Relaxed structures from a DFT study of the etch step *Al + *OH + HF(g) + NH3(g) → *Al-F + H2O(g) + NH3(g) (HF turning OH into H2O, with NH3 as the proton's relay) on hydroxylated α-Al2O3(0001), with 15.3 bridging OH per nm²

They can include metastable forms and reference structures, such as a clean host or a free molecule. Learned potentials proposed many of the starting structures, and made any amorphous part.

A slab (Al49FH25NO84), relaxed in r2SCAN+rVV10 with the first 35 atoms held:
160
Lattice="12.5758 0 0 -6.2879 10.891 0 0 0 22.5" pbc="T T F"
Al 0.001 0 6
Al 8.085 1.556 6
Al 3.594 3.112 6
Al -0.897 4.668 6
Al 7.187 6.224 6
Al 2.696 7.78 6
Al -1.796 9.335 6
O 11.002 0.59 6.137
O 1.299 1.069 6.137
O 3.871 1.453 6.137
O 6.511 2.146 6.137
O 9.383 2.625 6.137
O -0.621 3.009 6.137
O 2.019 3.702 6.137
O 4.892 4.181 6.137
O 7.464 4.565 6.137
O -2.472 5.258 6.137
O 0.401 5.737 6.137
O 2.972 6.121 6.137
O 5.612 6.814 6.137
O -4.091 7.293 6.137
O -1.519 7.677 6.137
O 1.121 8.369 6.137
O 3.994 8.848 6.137
O 6.565 9.233 6.137
O -3.37 9.925 6.137
O -0.498 10.404 6.137
O 2.074 10.789 6.137
Al 5.391 1.038 7.002
Al 0.899 2.594 7.002
Al 8.984 4.149 7.002
Al 4.492 5.705 7.002
Al 0.001 7.261 7.002
Al -4.491 8.817 7.002
Al 3.594 10.373 7.002
Al 2.695 0.52 7.282
Al 10.78 2.075 7.28
Al 6.288 3.631 7.282
Al 1.798 5.186 7.28
Al -2.694 6.742 7.28
Al 5.391 8.298 7.281
Al 0.9 9.855 7.28
O 4.273 0.065 8.283
O 6.787 0.559 8.278
O 9.596 0.933 8.276
O -0.217 1.622 8.277
O 2.298 2.115 8.277
O 5.104 2.488 8.282
O 7.867 3.177 8.281
O 10.38 3.671 8.277
O 0.614 4.045 8.276
O 3.379 4.734 8.279
O 5.892 5.227 8.279
O 8.7 5.602 8.28
O -1.114 6.289 8.28
O 1.4 6.782 8.278
O 4.21 7.156 8.279
O 6.971 7.845 8.282
O -3.092 8.34 8.281
O -0.283 8.712 8.278
O 2.479 9.4 8.28
O 4.994 9.893 8.277
O -4.773 10.266 8.28
Al 0.002 0.001 9.149
Al 8.084 1.554 9.15
Al -0.896 4.664 9.149
Al -1.794 9.335 9.146
Al 3.591 3.112 9.156
Al 7.187 6.223 9.152
Al 2.699 7.777 9.15
Al 5.381 1.042 9.614
Al 0.899 2.593 9.612
Al 8.979 4.149 9.61
Al 4.491 5.703 9.613
Al 0.002 7.259 9.608
Al -4.494 8.822 9.614
Al 3.592 10.371 9.608
O 8.361 0.12 10.46
O 11.183 0.476 10.459
O 1.108 0.957 10.455
O 3.864 1.671 10.474
O 6.693 2.033 10.47
O 9.195 2.52 10.463
O -0.624 3.233 10.458
O 2.207 3.597 10.454
O 4.707 4.075 10.469
O 7.464 4.791 10.465
O -2.289 5.145 10.466
O 0.213 5.632 10.466
O 2.972 6.344 10.463
O 5.798 6.702 10.471
O 8.3 7.192 10.469
O -1.52 7.9 10.459
O 1.307 8.256 10.464
O 3.807 8.742 10.466
O 6.565 9.453 10.47
O -3.194 9.812 10.492
O -0.683 10.298 10.464
Al 2.68 0.523 11.418
Al 10.779 2.071 11.38
Al 6.29 3.631 11.391
Al 1.8 5.18 11.383
Al -2.693 6.74 11.374
Al 5.389 8.297 11.392
Al 0.908 9.854 11.377
Al 12.55 0.017 11.714
Al 8.062 1.578 11.722
Al 3.571 3.126 11.733
Al -0.92 4.682 11.721
Al 7.166 6.247 11.725
Al 2.674 7.795 11.721
Al -1.806 9.35 11.708
O 6.944 0.439 12.613
H 4.825 0.626 12.642
O 9.603 1.097 12.563
O -0.432 1.544 12.608
O 2.428 2.011 12.565
H 0.32 2.16 12.628
O 5.12 2.652 12.567
O 7.665 3.099 12.628
O -2.047 3.555 12.609
H 8.423 3.708 12.649
O 0.622 4.21 12.561
O 3.169 4.652 12.628
O 6.044 5.114 12.613
O 8.713 5.775 12.566
O -1.313 6.211 12.625
O 1.547 6.665 12.608
H -0.541 6.804 12.629
O 4.214 7.32 12.57
O 6.764 7.767 12.636
O -2.905 8.219 12.643
O -0.264 8.872 12.557
O 2.275 9.319 12.627
O 5.132 9.78 12.604
H 3.033 9.928 12.646
O -4.79 10.473 12.625
O -2.192 10.871 12.632
H 3.922 5.266 12.652
H 7.503 8.397 12.671
H 7.366 0.145 13.424
H -1.647 3.261 13.431
H 6.433 4.822 13.44
H 1.941 6.368 13.432
H -2.404 7.84 13.372
H 5.524 9.523 13.442
H 1.516 0.033 13.48
H 9.786 1.346 13.468
H 2.454 1.846 13.516
H 5.265 2.89 13.482
H 0.801 4.423 13.476
H 8.876 6.034 13.471
H 4.381 7.583 13.474
H -0.05 9.101 13.46
H -2.494 10.244 14.304
F 1.86 1.07 15.105
H -3.417 9.182 15.171
N -2.919 10.062 15.23
H 2.508 0.253 15.285
H -2.21 9.997 15.948

A slab (Al49FH25NO84), relaxed in r2SCAN+rVV10 with the first 35 atoms held:
160
Lattice="12.5758 0 0 -6.2879 10.891 0 0 0 22.5" pbc="T T F"
Al 0.001 0 6
Al 8.085 1.556 6
Al 3.594 3.112 6
Al -0.897 4.668 6
Al 7.187 6.224 6
Al 2.696 7.78 6
Al -1.796 9.335 6
O 11.002 0.59 6.137
O 1.299 1.069 6.137
O 3.871 1.453 6.137
O 6.511 2.146 6.137
O 9.383 2.625 6.137
O -0.621 3.009 6.137
O 2.019 3.702 6.137
O 4.892 4.181 6.137
O 7.464 4.565 6.137
O -2.472 5.258 6.137
O 0.401 5.737 6.137
O 2.972 6.121 6.137
O 5.612 6.814 6.137
O -4.091 7.293 6.137
O -1.519 7.677 6.137
O 1.121 8.369 6.137
O 3.994 8.848 6.137
O 6.565 9.233 6.137
O -3.37 9.925 6.137
O -0.498 10.404 6.137
O 2.074 10.789 6.137
Al 5.391 1.038 7.002
Al 0.899 2.594 7.002
Al 8.984 4.149 7.002
Al 4.492 5.705 7.002
Al 0.001 7.261 7.002
Al -4.491 8.817 7.002
Al 3.594 10.373 7.002
Al 2.695 0.52 7.282
Al 10.78 2.075 7.28
Al 6.288 3.631 7.281
Al 1.798 5.186 7.28
Al -2.694 6.743 7.28
Al 5.391 8.298 7.281
Al 0.899 9.855 7.28
O 4.272 0.064 8.284
O 6.787 0.559 8.278
O 9.596 0.933 8.276
O -0.217 1.622 8.277
O 2.298 2.114 8.276
O 5.105 2.488 8.28
O 7.867 3.178 8.281
O 10.381 3.671 8.277
O 0.615 4.045 8.276
O 3.379 4.734 8.279
O 5.891 5.227 8.279
O 8.699 5.602 8.28
O -1.115 6.289 8.281
O 1.399 6.782 8.277
O 4.21 7.156 8.279
O 6.971 7.845 8.282
O -3.092 8.34 8.282
O -0.283 8.712 8.279
O 2.479 9.4 8.279
O 4.994 9.893 8.277
O -4.774 10.266 8.28
Al 0.002 0.002 9.149
Al 8.084 1.554 9.15
Al -0.895 4.664 9.148
Al 2.699 7.777 9.15
Al 3.592 3.111 9.156
Al 7.186 6.222 9.151
Al -1.794 9.335 9.151
Al 5.382 1.042 9.615
Al 0.9 2.591 9.613
Al 8.978 4.148 9.609
Al 4.49 5.703 9.613
Al 0.001 7.26 9.608
Al -4.495 8.823 9.613
Al 3.592 10.372 9.608
O 8.361 0.121 10.459
O 11.183 0.476 10.459
O 1.109 0.957 10.457
O 3.865 1.674 10.469
O 6.694 2.034 10.469
O 9.196 2.521 10.463
O -0.624 3.233 10.457
O 2.206 3.596 10.454
O 4.707 4.076 10.469
O 7.464 4.792 10.466
O -2.289 5.145 10.466
O 0.213 5.631 10.465
O 2.971 6.344 10.462
O 5.798 6.702 10.471
O 8.3 7.194 10.47
O -1.519 7.901 10.464
O 1.307 8.257 10.464
O 3.806 8.742 10.465
O 6.564 9.452 10.47
O -3.195 9.807 10.495
O -0.683 10.299 10.463
Al 2.687 0.523 11.42
Al 10.78 2.071 11.38
Al 6.288 3.631 11.392
Al 1.8 5.18 11.382
Al -2.693 6.739 11.363
Al 5.386 8.296 11.389
Al 0.908 9.856 11.376
Al 12.55 0.016 11.713
Al 8.063 1.579 11.722
Al 3.569 3.124 11.732
Al -0.92 4.681 11.72
Al 7.167 6.247 11.725
Al 2.672 7.796 11.72
Al -1.805 9.362 11.719
O 6.947 0.44 12.612
O 9.604 1.099 12.563
O -0.429 1.543 12.611
O 2.425 2.011 12.57
H 0.329 2.153 12.629
O 5.117 2.655 12.567
O 7.666 3.1 12.629
O -2.046 3.556 12.61
H 8.423 3.709 12.65
O 0.622 4.211 12.558
O 3.168 4.653 12.627
O 6.045 5.115 12.614
H 3.922 5.267 12.65
O 8.716 5.779 12.564
O -1.308 6.214 12.623
O 1.544 6.666 12.607
H -0.528 6.797 12.62
O 4.212 7.319 12.568
O 6.761 7.766 12.636
O -0.26 8.876 12.559
O 2.276 9.32 12.626
O 5.13 9.779 12.602
H 3.035 9.928 12.645
O -4.794 10.467 12.627
O -2.213 10.87 12.632
H 4.801 0.624 12.666
O -2.887 8.213 12.67
H 7.49 8.406 12.666
H -2.336 7.777 13.331
H 7.37 0.149 13.424
H -1.644 3.26 13.431
H 6.435 4.819 13.44
H 1.935 6.368 13.431
H 5.518 9.522 13.441
H 1.53 0.045 13.471
H 9.783 1.352 13.468
H 2.526 1.811 13.51
H 5.26 2.887 13.484
H 0.812 4.406 13.474
H 8.874 6.049 13.468
H 4.381 7.578 13.473
H -0.045 9.121 13.458
H -3.261 9.385 14.287
F 2.023 1.019 15.099
H 2.532 0.108 15.233
N -3.115 9.761 15.228
H -2.118 9.9 15.336
H -3.43 9.088 15.916

A slab (Al49FH25NO84), relaxed in r2SCAN+rVV10 with the first 35 atoms held:
160
Lattice="12.5758 0 0 -6.2879 10.891 0 0 0 22.5" pbc="T T F"
Al 0.001 0 6
Al 8.085 1.556 6
Al 3.594 3.112 6
Al -0.897 4.668 6
Al 7.187 6.224 6
Al 2.696 7.78 6
Al -1.796 9.335 6
O 11.002 0.59 6.137
O 1.299 1.069 6.137
O 3.871 1.453 6.137
O 6.511 2.146 6.137
O 9.383 2.625 6.137
O -0.621 3.009 6.137
O 2.019 3.702 6.137
O 4.892 4.181 6.137
O 7.464 4.565 6.137
O -2.472 5.258 6.137
O 0.401 5.737 6.137
O 2.972 6.121 6.137
O 5.612 6.814 6.137
O -4.091 7.293 6.137
O -1.519 7.677 6.137
O 1.121 8.369 6.137
O 3.994 8.848 6.137
O 6.565 9.233 6.137
O -3.37 9.925 6.137
O -0.498 10.404 6.137
O 2.074 10.789 6.137
Al 5.391 1.038 7.002
Al 0.899 2.594 7.002
Al 8.984 4.149 7.002
Al 4.492 5.705 7.002
Al 0.001 7.261 7.002
Al -4.491 8.817 7.002
Al 3.594 10.373 7.002
Al 2.695 0.519 7.282
Al 10.781 2.074 7.281
Al 6.289 3.63 7.281
Al 1.798 5.187 7.281
Al -2.694 6.743 7.28
Al 5.389 8.299 7.282
Al 0.899 9.854 7.28
O 4.274 0.066 8.281
O 6.787 0.56 8.277
O 9.597 0.934 8.276
O -0.214 1.622 8.279
O 2.298 2.115 8.279
O 5.106 2.49 8.28
O 7.869 3.177 8.28
O 10.382 3.671 8.278
O 0.617 4.045 8.279
O 3.378 4.733 8.282
O 5.891 5.228 8.281
O 8.7 5.6 8.278
O -1.114 6.288 8.28
O 1.401 6.781 8.277
O 4.209 7.154 8.28
O 6.967 7.844 8.283
O -3.094 8.338 8.278
O -0.285 8.712 8.276
O 2.478 9.401 8.277
O 4.993 9.894 8.277
O -4.777 10.267 8.282
Al 8.087 1.553 9.149
Al 7.189 6.223 9.146
Al 2.697 7.78 9.149
Al -1.797 9.333 9.15
Al 12.574 0.001 9.156
Al 3.594 3.111 9.152
Al -0.894 4.665 9.15
Al 5.386 1.038 9.61
Al 0.898 2.592 9.613
Al 8.985 4.147 9.608
Al 4.489 5.71 9.615
Al -0.002 7.26 9.608
Al -4.5 8.821 9.614
Al 3.594 10.372 9.612
O 8.358 0.122 10.458
O 11.19 0.486 10.453
O 1.114 0.963 10.469
O 3.87 1.679 10.465
O 6.694 2.034 10.466
O 9.196 2.52 10.466
O -0.621 3.232 10.463
O 2.205 3.59 10.471
O 4.707 4.08 10.469
O 7.463 4.788 10.459
O -2.286 5.145 10.464
O 0.214 5.631 10.466
O 2.972 6.341 10.47
O 5.789 6.7 10.493
O 8.299 7.186 10.464
O -1.52 7.9 10.46
O 1.302 8.255 10.459
O 3.802 8.737 10.455
O 6.559 9.45 10.474
O -3.188 9.812 10.47
O -0.686 10.299 10.464
Al 2.696 0.519 11.391
Al 10.783 2.069 11.383
Al 6.289 3.628 11.374
Al 1.797 5.185 11.392
Al -2.686 6.742 11.377
Al 5.374 8.303 11.418
Al 0.898 9.851 11.38
Al 12.554 0.014 11.733
Al 8.062 1.571 11.721
Al 3.573 3.134 11.725
Al -0.919 4.683 11.721
Al 7.177 6.238 11.708
Al 2.669 7.797 11.714
Al -1.819 9.357 11.722
O 6.936 0.443 12.609
H 4.83 0.596 12.648
O 9.604 1.098 12.561
O -0.424 1.541 12.628
O 2.45 2.001 12.613
O 5.12 2.661 12.564
O 7.67 3.099 12.625
O -2.046 3.553 12.608
H 8.441 3.693 12.631
O 0.621 4.209 12.57
O 3.172 4.655 12.636
O 6.076 5.108 12.642
O 8.718 5.761 12.558
O -1.318 6.207 12.627
O 1.54 6.668 12.605
H -0.56 6.817 12.646
O 4.192 7.363 12.627
O 6.79 7.759 12.633
O -2.936 8.218 12.614
H 7.519 8.405 12.643
O -0.278 8.877 12.563
O 2.263 9.324 12.609
O 5.124 9.791 12.564
H 3.014 9.941 12.627
O -4.762 10.431 12.567
O -2.216 10.878 12.628
H 0.329 2.155 12.652
H 3.912 5.282 12.67
H 7.334 0.15 13.432
H 2.839 1.709 13.44
H -1.652 3.256 13.432
H 6.573 4.729 13.374
H 1.938 6.411 13.441
H -2.509 7.923 13.422
H 9.784 1.311 13.476
H 5.285 2.914 13.472
H 0.787 4.475 13.474
H 8.927 5.996 13.461
H 4.21 7.818 13.479
H -0.094 9.125 13.468
H 5.144 9.633 13.516
H -4.616 10.668 13.482
H 6.475 7.139 14.307
F 4.562 8.89 15.109
H 5.55 6.099 15.201
N 6.055 6.976 15.238
H 5.202 8.068 15.289
H 6.77 6.919 15.951

A slab (Al49FH20O83), relaxed in r2SCAN+rVV10 with the first 35 atoms held:
153
Lattice="12.5758 0 0 -6.2879 10.891 0 0 0 22.5" pbc="T T F"
Al 0.001 0 6
Al 8.085 1.556 6
Al 3.594 3.112 6
Al -0.897 4.668 6
Al 7.187 6.224 6
Al 2.696 7.78 6
Al -1.796 9.335 6
O 11.002 0.59 6.137
O 1.299 1.069 6.137
O 3.871 1.453 6.137
O 6.511 2.146 6.137
O 9.383 2.625 6.137
O -0.621 3.009 6.137
O 2.019 3.702 6.137
O 4.892 4.181 6.137
O 7.464 4.565 6.137
O -2.472 5.258 6.137
O 0.401 5.737 6.137
O 2.972 6.121 6.137
O 5.612 6.814 6.137
O -4.091 7.293 6.137
O -1.519 7.677 6.137
O 1.121 8.369 6.137
O 3.994 8.848 6.137
O 6.565 9.233 6.137
O -3.37 9.925 6.137
O -0.498 10.404 6.137
O 2.074 10.788 6.137
Al 5.39 1.038 7.002
Al 0.899 2.594 7.002
Al 8.984 4.149 7.002
Al 4.492 5.705 7.002
Al 0.001 7.261 7.002
Al -4.49 8.817 7.002
Al 3.594 10.373 7.002
Al 2.695 0.519 7.28
Al 10.78 2.075 7.281
Al 6.289 3.631 7.281
Al 1.797 5.188 7.28
Al -2.694 6.742 7.281
Al 5.39 8.299 7.282
Al 0.899 9.854 7.281
O 4.275 0.065 8.281
O 6.789 0.56 8.277
O 9.598 0.933 8.279
O -0.216 1.622 8.28
O 2.298 2.116 8.275
O 5.106 2.489 8.278
O 7.867 3.177 8.281
O 10.381 3.671 8.278
O 0.614 4.046 8.278
O 3.377 4.735 8.278
O 5.89 5.227 8.279
O 8.699 5.6 8.279
O -1.114 6.289 8.281
O 1.4 6.782 8.28
O 4.209 7.157 8.28
O 6.97 7.845 8.282
O -3.092 8.337 8.277
O -0.282 8.711 8.278
O 2.48 9.4 8.281
O 4.994 9.894 8.28
O -4.775 10.268 8.278
Al 3.593 3.113 9.143
Al 0.002 0 9.153
Al 8.085 1.554 9.151
Al -0.899 4.667 9.151
Al 7.188 6.222 9.154
Al 2.697 7.778 9.153
Al -1.794 9.331 9.15
Al 5.388 1.036 9.611
Al 0.895 2.597 9.608
Al 8.978 4.152 9.612
Al 4.492 5.707 9.613
Al -0.001 7.261 9.613
Al -4.495 8.814 9.61
Al 3.592 10.373 9.613
O 8.36 0.12 10.463
O 11.188 0.48 10.469
O 1.115 0.971 10.462
O 3.862 1.676 10.46
O 6.692 2.033 10.468
O 9.193 2.52 10.464
O -0.625 3.234 10.462
O 2.204 3.594 10.458
O 4.705 4.074 10.464
O 7.46 4.788 10.466
O -2.289 5.147 10.467
O 0.215 5.63 10.469
O 2.974 6.342 10.466
O 5.797 6.705 10.471
O 8.298 7.186 10.466
O -1.519 7.9 10.464
O 1.307 8.255 10.471
O 3.81 8.745 10.47
O 6.572 9.462 10.473
O -3.188 9.808 10.461
O -0.682 10.297 10.461
Al 2.702 0.504 11.37
Al 10.773 2.075 11.383
Al 6.288 3.627 11.393
Al 1.8 5.181 11.383
Al -2.694 6.743 11.388
Al 5.396 8.304 11.394
Al 0.9 9.851 11.389
Al -0.015 0.035 11.728
Al 8.059 1.574 11.723
Al 3.576 3.123 11.706
Al -0.921 4.688 11.721
Al 7.162 6.242 11.726
Al 2.676 7.796 11.725
Al -1.816 9.362 11.722
F 2.472 2 12.54
O 6.938 0.441 12.61
O 9.602 1.099 12.565
O -0.431 1.558 12.625
H 0.281 2.218 12.645
O 5.101 2.645 12.556
O 7.658 3.095 12.629
O -2.054 3.561 12.603
H 8.41 3.711 12.65
O 0.623 4.187 12.567
O 3.158 4.623 12.63
O 6.032 5.108 12.609
O 8.704 5.769 12.569
O -1.32 6.207 12.629
O 1.553 6.655 12.61
O 4.218 7.327 12.574
O 6.769 7.767 12.632
O -2.948 8.228 12.601
O -0.28 8.88 12.572
O 2.272 9.317 12.63
O 5.155 9.787 12.617
O -4.759 10.505 12.588
O -2.234 10.887 12.601
H 4.784 0.634 12.66
H 3.92 5.226 12.669
H -0.572 6.828 12.654
H 7.531 8.369 12.662
H 3.023 9.934 12.653
H 7.331 0.16 13.44
H -1.68 3.281 13.441
H 6.412 4.819 13.441
H 1.944 6.377 13.441
H -2.573 7.959 13.443
H 5.56 9.505 13.441
H 9.775 1.347 13.472
H 5.231 2.851 13.481
H 0.793 4.457 13.469
H 8.871 6.022 13.476
H 4.379 7.593 13.478
H -0.117 9.149 13.475
H -4.555 10.853 13.458

A slab (Al49FH20O83), relaxed in r2SCAN+rVV10 with the first 35 atoms held:
153
Lattice="12.5758 0 0 -6.2879 10.891 0 0 0 22.5" pbc="T T F"
Al 0 0 6
Al 8.09 1.56 6
Al 3.59 3.11 6
Al -0.9 4.67 6
Al 7.19 6.22 6
Al 2.7 7.78 6
Al -1.8 9.34 6
O 11 0.59 6.14
O 1.3 1.07 6.14
O 3.87 1.45 6.14
O 6.51 2.15 6.14
O 9.38 2.62 6.14
O -0.62 3.01 6.14
O 2.02 3.7 6.14
O 4.89 4.18 6.14
O 7.46 4.57 6.14
O -2.47 5.26 6.14
O 0.4 5.74 6.14
O 2.97 6.12 6.14
O 5.61 6.81 6.14
O -4.09 7.29 6.14
O -1.52 7.68 6.14
O 1.12 8.37 6.14
O 3.99 8.85 6.14
O 6.57 9.23 6.14
O -3.37 9.93 6.14
O -0.5 10.4 6.14
O 2.07 10.79 6.14
Al 5.39 1.04 7
Al 0.9 2.59 7
Al 8.98 4.15 7
Al 4.49 5.71 7
Al 0 7.26 7
Al -4.49 8.82 7
Al 3.59 10.37 7
Al 2.696 0.52 7.288
Al 10.78 2.075 7.285
Al 6.285 3.632 7.285
Al 1.796 5.187 7.286
Al -2.693 6.744 7.286
Al 5.391 8.298 7.284
Al 0.896 9.854 7.284
O 4.274 0.066 8.283
O 6.786 0.56 8.279
O 9.595 0.934 8.279
O -0.216 1.622 8.279
O 2.297 2.116 8.281
O 5.104 2.489 8.281
O 7.867 3.178 8.281
O 10.381 3.67 8.28
O 0.615 4.044 8.281
O 3.375 4.735 8.284
O 5.889 5.226 8.278
O 8.7 5.599 8.279
O -1.115 6.289 8.283
O 1.399 6.782 8.283
O 4.206 7.158 8.279
O 6.97 7.845 8.282
O -3.093 8.34 8.279
O -0.283 8.711 8.282
O 2.477 9.402 8.281
O 4.992 9.895 8.274
O -4.776 10.268 8.28
Al -0.001 0.001 9.145
Al 8.082 1.555 9.151
Al 3.594 3.112 9.156
Al -0.896 4.667 9.154
Al 7.188 6.22 9.151
Al 2.696 7.779 9.155
Al -1.795 9.334 9.153
Al 5.384 1.04 9.613
Al 0.898 2.596 9.614
Al 8.981 4.15 9.613
Al 4.487 5.703 9.61
Al -0.002 7.262 9.614
Al -4.493 8.816 9.612
Al 3.587 10.377 9.608
O 8.356 0.122 10.463
O 11.186 0.482 10.459
O 1.111 0.963 10.466
O 3.865 1.676 10.467
O 6.693 2.036 10.467
O 9.196 2.519 10.469
O -0.621 3.231 10.467
O 2.202 3.593 10.473
O 4.704 4.075 10.467
O 7.462 4.788 10.465
O -2.287 5.143 10.471
O 0.216 5.633 10.47
O 2.978 6.351 10.474
O 5.794 6.697 10.461
O 8.3 7.186 10.463
O -1.522 7.899 10.465
O 1.306 8.259 10.471
O 3.809 8.751 10.463
O 6.556 9.455 10.461
O -3.19 9.812 10.47
O -0.689 10.3 10.466
Al 2.694 0.516 11.394
Al 10.781 2.069 11.383
Al 6.288 3.631 11.39
Al 1.801 5.193 11.395
Al -2.694 6.74 11.389
Al 5.395 8.283 11.371
Al 0.891 9.855 11.385
Al 12.558 0.011 11.708
Al 8.061 1.577 11.722
Al 3.567 3.131 11.727
Al -0.918 4.684 11.726
Al 7.166 6.251 11.723
Al 2.678 7.815 11.73
Al -1.824 9.354 11.725
F 5.165 9.779 12.541
O 6.927 0.45 12.604
O 9.605 1.076 12.567
O -0.437 1.511 12.631
O 2.438 1.997 12.611
O 5.11 2.657 12.57
O 7.662 3.096 12.63
O -2.042 3.543 12.61
O 0.623 4.216 12.574
O 3.174 4.656 12.633
O 6.033 5.118 12.601
O 8.702 5.768 12.572
O -1.322 6.205 12.631
O 1.56 6.676 12.618
O 4.223 7.393 12.589
O 6.748 7.776 12.602
O -2.943 8.219 12.612
O -0.28 8.878 12.567
O 2.263 9.338 12.627
H 2.975 9.998 12.646
O -4.781 10.425 12.558
O -2.224 10.875 12.631
H 4.817 0.598 12.651
H 0.325 2.114 12.671
H 8.41 3.716 12.654
H 3.936 5.259 12.662
H -0.57 6.821 12.654
H 7.477 8.414 12.662
H 7.301 0.171 13.443
H 2.822 1.706 13.442
H -1.652 3.265 13.442
H 6.405 4.85 13.445
H 1.964 6.394 13.443
H -2.547 7.936 13.439
H 9.775 1.343 13.47
H 5.28 2.907 13.477
H 0.787 4.478 13.479
H 8.864 6.039 13.476
H 4.427 7.74 13.459
H -0.106 9.125 13.474
H -4.653 10.635 13.482

A slab (Al49FH20O83), relaxed in r2SCAN+rVV10 with the first 35 atoms held:
153
Lattice="12.5758 0 0 -6.2879 10.891 0 0 0 22.5" pbc="T T F"
Al 0 0 6
Al 8.09 1.56 6
Al 3.59 3.11 6
Al -0.9 4.67 6
Al 7.19 6.22 6
Al 2.7 7.78 6
Al -1.8 9.34 6
O 11 0.59 6.14
O 1.3 1.07 6.14
O 3.87 1.45 6.14
O 6.51 2.15 6.14
O 9.38 2.62 6.14
O -0.62 3.01 6.14
O 2.02 3.7 6.14
O 4.89 4.18 6.14
O 7.46 4.57 6.14
O -2.47 5.26 6.14
O 0.4 5.74 6.14
O 2.97 6.12 6.14
O 5.61 6.81 6.14
O -4.09 7.29 6.14
O -1.52 7.68 6.14
O 1.12 8.37 6.14
O 3.99 8.85 6.14
O 6.57 9.23 6.14
O -3.37 9.93 6.14
O -0.5 10.4 6.14
O 2.07 10.79 6.14
Al 5.39 1.04 7
Al 0.9 2.59 7
Al 8.98 4.15 7
Al 4.49 5.71 7
Al 0 7.26 7
Al -4.49 8.82 7
Al 3.59 10.37 7
Al 2.696 0.521 7.287
Al 10.78 2.075 7.285
Al 6.285 3.632 7.285
Al 1.796 5.187 7.286
Al -2.694 6.744 7.285
Al 5.391 8.298 7.284
Al 0.897 9.853 7.284
O 4.274 0.065 8.283
O 6.787 0.559 8.279
O 9.597 0.932 8.28
O -0.217 1.621 8.279
O 2.297 2.117 8.28
O 5.105 2.49 8.28
O 7.867 3.177 8.281
O 10.38 3.671 8.278
O 0.614 4.045 8.28
O 3.376 4.736 8.284
O 5.888 5.228 8.281
O 8.698 5.599 8.28
O -1.116 6.29 8.283
O 1.398 6.783 8.282
O 4.207 7.159 8.281
O 6.97 7.844 8.281
O -3.094 8.34 8.28
O -0.284 8.711 8.283
O 2.478 9.4 8.284
O 4.992 9.893 8.276
O -4.776 10.268 8.276
Al 6.288 10.889 9.144
Al 8.085 1.554 9.152
Al 3.595 3.114 9.156
Al -0.898 4.667 9.153
Al 7.186 6.221 9.153
Al 2.695 7.778 9.156
Al -1.796 9.334 9.151
Al 5.388 1.038 9.61
Al 0.895 2.599 9.61
Al 8.979 4.149 9.612
Al 4.489 5.706 9.615
Al -0.003 7.264 9.614
Al -4.497 8.814 9.609
Al 3.589 10.372 9.613
O 8.358 0.12 10.465
O 11.186 0.477 10.465
O 1.112 0.961 10.457
O 3.869 1.68 10.458
O 6.694 2.032 10.468
O 9.197 2.519 10.468
O -0.623 3.235 10.462
O 2.201 3.592 10.47
O 4.702 4.075 10.471
O 7.458 4.784 10.464
O -2.29 5.145 10.468
O 0.212 5.635 10.469
O 2.972 6.347 10.468
O 5.795 6.701 10.473
O 8.296 7.183 10.464
O -1.527 7.903 10.466
O 1.305 8.259 10.472
O 3.812 8.748 10.474
O 6.565 9.455 10.463
O -3.199 9.817 10.469
O -0.689 10.299 10.466
Al 2.7 0.53 11.368
Al 10.784 2.075 11.387
Al 6.284 3.622 11.39
Al 1.797 5.189 11.392
Al -2.699 6.741 11.387
Al 5.402 8.299 11.397
Al 0.895 9.852 11.391
Al 12.559 0.027 11.704
Al 8.064 1.573 11.723
Al 3.562 3.126 11.735
Al -0.922 4.693 11.725
Al 7.16 6.231 11.723
Al 2.679 7.804 11.727
Al -1.826 9.359 11.721
F -4.78 10.502 12.54
O 6.935 0.442 12.609
O 9.608 1.094 12.566
O -0.413 1.538 12.615
O 2.417 1.985 12.58
H 0.347 2.144 12.645
O 5.106 2.645 12.567
O 7.659 3.092 12.63
O -2.041 3.552 12.613
O 0.618 4.221 12.572
O 3.166 4.65 12.635
O 6.033 5.103 12.61
O 8.705 5.76 12.563
O -1.333 6.217 12.628
O 1.553 6.672 12.613
O 4.223 7.336 12.577
O 6.779 7.755 12.633
O -2.98 8.238 12.591
O -0.29 8.88 12.572
O 2.27 9.324 12.632
O 5.194 9.781 12.624
O -2.249 10.873 12.613
H 4.779 0.611 12.653
H 8.41 3.709 12.65
H 3.926 5.257 12.659
H -0.585 6.837 12.656
H 7.571 8.316 12.665
H 3.012 9.952 12.654
H 7.321 0.161 13.442
H 2.692 1.642 13.433
H -1.636 3.263 13.435
H 6.419 4.82 13.443
H 1.943 6.388 13.443
H 9.778 1.349 13.473
H 5.273 2.878 13.479
H 0.785 4.474 13.479
H 8.885 5.989 13.474
H 4.383 7.602 13.482
H -2.639 7.99 13.453
H -0.126 9.136 13.479
H 5.602 9.516 13.452
